Relaxed structures from a DFT study of amorphous WSi2

They can include metastable forms and reference structures, such as a clean host or a free molecule. Learned potentials proposed many of the starting structures, and made any amorphous part.

A host's cell (72 Si and 36 W atoms), relaxed in r2SCAN with forces of up to 0.27 eV/Å left:
108
Lattice="11.4671 0.0241 0.0447 0.0233 11.587 -0.0919 0.0459 -0.0916 11.9189" pbc="T T T"
Si 7.798 7.192 0.126
W 7.456 4.03 0.219
Si 5.232 2.49 0.354
Si 3.963 10.053 0.514
W 10.271 3.27 0.689
Si 5.451 7.288 0.665
Si 0.267 5.547 0.75
Si 0.651 10.687 0.849
Si 3.409 0.909 0.939
Si 7.89 1.765 1.135
Si 3.102 7.727 1.082
Si 0.62 7.993 1.244
W 5.712 0.11 1.549
W 1.081 1.631 1.57
Si 2.543 3.694 1.695
Si 9.232 5.362 1.826
Si 7.416 9.627 1.87
W 9.325 7.894 2.038
Si 5.886 3.897 2.235
Si 9.781 10.546 2.196
W 6.765 6.129 2.412
Si 10.157 1.424 2.459
W 1.905 6.094 2.604
W 5.048 8.998 2.574
W 11.367 4.072 3.011
W 8.422 3.266 3.108
Si 4.338 6.651 3.084
W 4.132 2.234 3.163
Si 1.088 11.477 3.183
Si 6.701 1.462 3.273
W 0.232 9.172 3.334
Si 10.711 6.536 3.509
Si 2.76 9.704 3.699
Si 7.364 8.113 3.803
Si 1.71 2.397 3.895
Si 3.508 4.417 3.877
Si 4.793 11.243 3.863
W 7.31 10.802 4.174
Si 9.439 9.259 4.379
Si 6.225 3.338 4.637
Si 8.289 5.444 4.567
Si 8.904 1.151 4.699
Si 1.306 4.78 4.821
Si 5.719 5.615 4.92
Si 1.001 7.181 4.916
Si 4.274 8.348 4.973
W 2.647 0.287 5.116
Si 10.439 3.074 5.128
Si 0.262 10.864 5.46
W 3.325 6.133 5.686
Si 6.651 1.106 5.824
Si 4.233 2.004 5.789
W 10.476 5.592 5.786
Si 6.698 9.11 5.936
Si 1.132 2.044 6.218
W 8.218 3.279 6.217
W 1.985 9 6.19
Si 9.312 8.055 6.353
Si 8.545 10.772 6.46
W 7.314 6.524 6.633
W 10.307 1.047 6.842
Si 3.839 10.782 6.871
Si 3.874 3.858 7.066
Si 1.046 4.394 7.077
Si 11.506 7.477 7.27
W 4.88 8.486 7.402
W 1.56 0.064 7.715
Si 9.029 5.074 7.736
Si 4.889 6.022 7.754
W 10.695 9.874 7.772
W 5.763 2.058 7.959
Si 2.718 7.378 7.965
Si 8.11 1.332 8.079
Si 6.783 4.427 8.204
W 7.754 9.123 8.267
Si 5.94 10.935 8.34
Si 10.017 3.019 8.496
W 1.037 2.506 8.739
Si 1.465 9.436 8.732
Si 3.454 1.41 8.782
W 2.662 5.098 8.819
W 11.123 5.461 8.901
Si 9.871 7.903 9.1
Si 8.884 11.098 9.307
Si 11.081 0.465 9.36
Si 4.591 3.7 9.543
Si 6.21 7.659 9.51
W 8.14 6.16 9.691
Si 4.327 9.515 9.88
Si 2.558 11.23 10.057
Si 1.334 6.781 10.22
Si 6.753 2.207 10.29
Si 11.03 9.667 10.416
W 5.019 0.42 10.578
Si 9.075 2.375 10.615
Si 5.956 5.296 10.614
W 4 7.027 10.576
Si 0.735 4.125 10.699
Si 9.77 4.931 11.012
Si 0.465 1.812 11.109
W 2.886 2.621 11.1
W 1.931 9.063 11.17
W 10.5 7.328 11.403
Si 7.464 11.507 11.367
W 6.321 9.314 11.525
W 10.015 0.214 11.742
Si 2.815 5.105 11.657
Si 8.976 9.401 11.851

A host's cell (72 Si and 36 W atoms), relaxed in r2SCAN with forces of up to 0.25 eV/Å left:
108
Lattice="11.6505 0.2769 -0.0096 0.2803 11.5556 -0.0369 -0.0101 -0.035 11.7562" pbc="T T T"
Si 10.436 0.744 0.107
Si 7.957 1.051 0.107
Si 6.26 6.789 0.118
Si 2.385 9.536 0.291
Si 5.722 4.184 0.52
Si 5.062 10.921 0.641
W 11.647 3.061 0.738
Si 1.532 5.02 0.807
Si 11.356 9.626 0.839
Si 10.268 5.07 0.919
Si 8.754 7.519 0.912
Si 9.048 3.021 1.006
W 3.316 3.11 0.997
W 4.033 6.004 1.099
W 1.112 11.452 1.237
W 7.846 5.161 1.433
W 6.962 9.267 1.365
W 11.356 7.105 1.539
Si 9.24 10.331 1.543
Si 5.357 1.891 1.919
Si 2.135 7.465 1.913
Si 7.277 11.673 1.909
Si 3.221 0.624 2.045
Si 4.561 8.458 2.247
Si 6.267 6.831 2.571
W 9.55 1.244 2.668
Si 1.506 2.327 2.657
Si 2.298 9.773 2.797
W 5.552 4.147 2.983
Si 10.324 8.628 3.007
Si 10.935 3.615 3.193
Si 3.162 4.855 3.242
Si 8.012 3.313 3.28
Si 9.662 5.69 3.303
Si 0.856 5.632 3.439
Si 11.674 10.868 3.368
Si 6.097 10.182 3.627
W 3.829 2.367 3.971
W 8.648 10.104 3.969
W 6.563 1.208 4.1
W 0.939 8.064 4.11
W 1.928 0.369 4.234
W 7.286 5.539 4.478
Si 11.307 1.619 4.636
W 3.928 9.356 4.695
W 1.361 3.582 4.799
Si 2.989 6.999 4.941
Si 7.93 7.927 5.002
Si 9.038 0.754 5.119
Si 5.396 7.252 5.081
Si 4.381 0.251 5.272
Si 10.294 8.49 5.393
Si 6.084 3.32 5.513
W 4.255 4.999 5.588
Si 0.276 5.984 5.791
Si 7.272 10.993 5.797
Si 8.521 3.84 5.883
W 11.464 10.653 5.897
Si 10.852 3.918 6.067
W 9.404 6.216 6.248
Si 1.794 8.763 6.303
Si 3.17 2.781 6.427
Si 2.316 11.064 6.522
Si 5.538 9.228 6.582
W 0.644 1.727 6.933
W 7.596 1.743 7.008
Si 2.234 5.48 7.045
Si 9.374 11.067 7.225
W 6.822 7.121 7.309
W 3.752 7.682 7.371
Si 5.282 0.583 7.482
Si 9.922 2.175 7.898
Si 4.843 5.506 7.933
Si 8.946 8.203 7.943
Si 11.33 9.097 7.977
W 7.241 10.247 8.126
Si 11.54 11.582 8.227
Si 10.833 6.479 8.252
Si 6.502 3.393 8.509
W 8.943 4.454 8.49
Si 3.956 2.21 8.674
Si 0.085 3.377 8.715
Si 2.305 0.315 8.806
Si 1.645 7.807 8.766
Si 5.367 8.764 8.995
Si 2.107 5.195 9.42
Si 6.771 5.654 9.424
Si 6.757 1.08 9.482
Si 3.059 9.556 9.535
W 9.132 0.502 9.675
Si 9.469 9.611 9.883
W 4.856 11.459 9.908
W 4.608 4.235 10.044
Si 3.92 6.688 9.989
W 0.401 1.198 10.106
W 7.558 7.991 10.152
W 0.412 9.794 10.21
Si 9.998 3.009 10.382
W 11.39 5.453 10.429
Si 1.878 3.15 10.715
W 7.467 3.21 10.806
Si 8.79 5.715 10.787
Si 6.859 10.265 10.819
Si 10.934 7.842 10.89
Si 5.077 1.978 11.162
W 1.791 7.186 11.189
Si 2.61 0.896 11.388
W 4.62 8.643 11.382

A host's cell (72 Si and 36 W atoms), relaxed in r2SCAN with forces of up to 0.26 eV/Å left:
108
Lattice="11.6974 -0.0745 -0.1425 -0.0746 11.8536 -0.1595 -0.1432 -0.1586 11.5846" pbc="T T T"
W 6.956 0.342 -0.072
Si 1.577 11.42 -0.105
W 10.677 3.06 -0.048
W 3.957 10.624 -0.001
W 4.416 4.198 0.068
W 1.545 5.325 0.19
Si 6.415 5.633 0.248
W 11.569 7.904 0.258
Si 6.67 3.022 0.356
Si 10.519 10.223 0.468
W 5.544 7.936 0.691
Si 9.196 1.086 0.838
W 3.006 1.56 1.038
W 8.614 6.582 1.141
W 2.603 8.15 1.244
Si 7.7 9.041 1.212
Si 10.878 5.342 1.264
Si 1.11 3.019 1.353
W 0.05 0.53 1.653
Si 8.715 3.912 1.662
Si 3.81 6.056 1.716
Si 5.126 0.476 1.762
Si 4.903 2.863 2.191
Si 9.985 8.418 2.204
Si 4.588 9.434 2.32
Si 0.609 9.785 2.308
Si 10.608 2.473 2.412
W 8.769 10.96 2.365
W 2.723 11.146 2.408
W 7.27 1.806 2.468
Si 1.248 6.323 2.489
W 2.783 4.062 2.804
Si 6.596 7.388 2.813
Si 1.701 1.469 3.346
Si 6.485 11.147 3.332
Si 10.837 11.693 3.595
Si 8.342 5.905 3.702
W 10.836 6.236 3.731
Si 2.805 8.214 3.731
Si 6.753 3.643 4.045
W 9.343 3.54 4.159
Si 0.559 4.272 4.232
Si 8.226 9.38 4.241
W 10.702 9.3 4.39
Si 8.591 0.974 4.466
Si 1.603 10.309 4.59
Si 2.956 5.793 4.652
W 4.467 10.058 4.737
Si 3.455 0.556 4.787
Si 4.109 3.039 4.814
Si 5.412 5.425 4.804
W 5.907 1.286 4.863
Si 11.02 2.052 5.23
W 6.841 7.582 5.242
Si 0.865 7.731 5.159
Si 9.35 7.452 5.504
Si 4.407 7.615 5.471
W 1.773 2.487 5.703
Si 10.188 5.156 5.983
Si 9.332 10.867 5.985
Si 7.855 2.919 6.057
Si 6.674 9.984 6.097
W -0.015 11.751 6.087
W 1.175 5.592 6.484
Si 5.072 11.675 6.694
Si 11.122 9.227 6.836
W 2.517 11.344 6.813
W 7.689 0.615 7.033
Si 5.49 2.435 6.99
Si 3.182 4.17 7.006
Si 6.319 5.547 6.954
Si 3.605 9.188 7.117
Si 10.132 1.358 7.438
Si 0.039 3.628 7.441
Si 3.439 6.722 7.513
Si 3.38 1.731 7.729
W 8.534 6.479 7.768
Si 6.407 8.123 7.785
Si 11.077 6.595 7.92
Si 0.974 1.475 7.952
W 1.398 8.206 8.075
W 7.148 3.575 8.314
Si 9.551 4.181 8.256
W 10.013 10.866 8.413
Si 8.641 8.833 8.631
W 6.73 10.628 8.593
Si 0.828 10.802 8.562
Si 4.199 10.927 8.947
Si 4.567 3.871 9.046
Si 6.489 1.301 9.27
W 4.41 8.446 9.327
W 5.539 6.053 9.405
W 8.947 1.121 9.698
Si 11.342 9.027 9.664
W 2.441 0.699 9.775
Si 0.257 3.866 9.777
Si 0.848 6.68 9.938
Si 7.856 5.737 10.094
Si 11.504 0.885 10.302
W 10.288 5.507 10.313
Si 8.406 3.482 10.527
Si 2.061 8.949 10.518
Si 8.583 10.523 10.521
Si 2.321 2.984 10.636
Si 9.174 7.871 10.775
Si 4.637 1.437 10.857
Si 3.403 6.507 10.881
Si 6.081 9.662 10.855

A host's cell (72 Si and 36 W atoms), relaxed in r2SCAN with forces of up to 0.22 eV/Å left:
108
Lattice="11.5677 -0.0843 -0.0073 -0.0847 11.8254 0.0851 -0.0073 0.0829 11.7701" pbc="T T T"
Si 2.889 2.48 0.245
Si 2.841 8.838 0.577
W 11.138 1.237 0.656
Si 3.931 5.573 0.793
Si 1.415 5.218 0.959
W 0.515 7.829 1.029
Si 4.97 3.345 1.096
Si 9.574 7.698 1.089
Si 8.969 11.394 1.081
Si 7.04 7.246 1.258
Si -0.021 10.411 1.289
Si 3.118 11.166 1.323
Si 7.034 0.671 1.596
Si 5.427 10.668 1.801
Si 7.219 3.256 1.982
Si 1.476 2.211 2.095
Si 10.686 3.52 2.141
W 8.657 5.39 2.106
Si 8.36 9.35 2.218
W 4.769 7.1 2.416
Si 11.145 5.951 2.634
Si 2.296 6.805 2.697
Si 9.745 1.197 2.83
Si 1.516 9.173 2.947
W 1.186 11.646 3.054
W 1.334 4.37 3.318
Si 3.909 4.797 3.264
Si 5.126 2.414 3.375
Si 6.419 5.551 3.448
Si 10.387 10.404 3.48
W 10.17 7.955 3.708
Si 5.414 9.211 3.672
Si 3.016 1.366 3.889
W 7.449 1.708 3.966
Si 8.951 3.725 4.021
Si 11.11 2.914 4.549
Si 7.892 8.67 4.518
Si 2.957 10.662 4.482
Si 8.648 6.222 4.636
Si 0.827 7.106 4.609
W 3.159 8.207 4.682
W 10.653 0.419 4.982
Si 7.188 11.091 4.965
Si 2.722 3.516 5.156
W 6 7.229 5.29
W 0.598 9.684 5.266
W 5.269 3.992 5.425
Si 1.397 0.285 5.65
Si 0.647 4.991 5.744
Si 3.737 6.022 5.697
Si 5.837 0.985 5.856
W 4.964 10.301 5.89
Si 8.529 0.925 6.134
Si 7.548 3.116 6.126
W 9.373 9.91 6.139
W 3.442 1.503 6.407
W 10.591 7.158 6.407
W 9.672 4.577 6.499
Si 7.203 5.482 6.526
Si 10.584 2.179 6.872
W 1.788 7.279 7.026
Si 4.342 8.115 7.015
Si 7.027 8.852 6.958
W 2.525 10.178 7.165
Si 1.339 2.2 7.451
W 2.544 4.415 7.467
Si 0.104 9.323 7.661
W 7.051 11.348 7.724
Si 5.119 4.645 7.86
Si 9.728 11.621 8.012
W 5.802 2.252 8.094
Si 0.178 5.555 8.079
Si 9.312 8.524 8.12
W 8.516 2.34 8.328
Si 8.875 6.205 8.28
Si 4.394 11.835 8.291
W 6.283 6.781 8.498
Si 3.627 6.354 8.708
Si 1.385 11.698 8.706
W 5.318 9.534 8.818
Si 2.416 8.504 9.143
W 11.218 1.34 9.299
Si 0.987 3.689 9.314
W 2.942 1.887 9.436
Si 7.239 4.373 9.385
W 11.352 7.567 9.524
W 10.057 4.351 9.59
Si 7.196 0.665 9.794
Si 7.485 10.219 9.991
Si 4.853 3.365 10.066
W 3.096 10.676 10.338
Si 9.428 8.952 10.496
Si 6.611 8.006 10.608
W 2.815 4.64 10.676
Si 9.315 2.158 10.845
W 4.219 7.563 10.793
Si 0.752 9.613 10.807
W 8.507 6.544 10.91
Si 1.758 6.879 10.878
Si 10.49 11.172 10.855
Si 1.449 0.579 10.994
Si 4.511 0.893 11.315
W 6.706 2.358 11.351
W 6.073 5.317 11.396
Si 5.247 9.883 11.386
Si 0.077 3.71 11.495
Si 10.778 5.938 11.606
Si 8.429 4.181 11.756
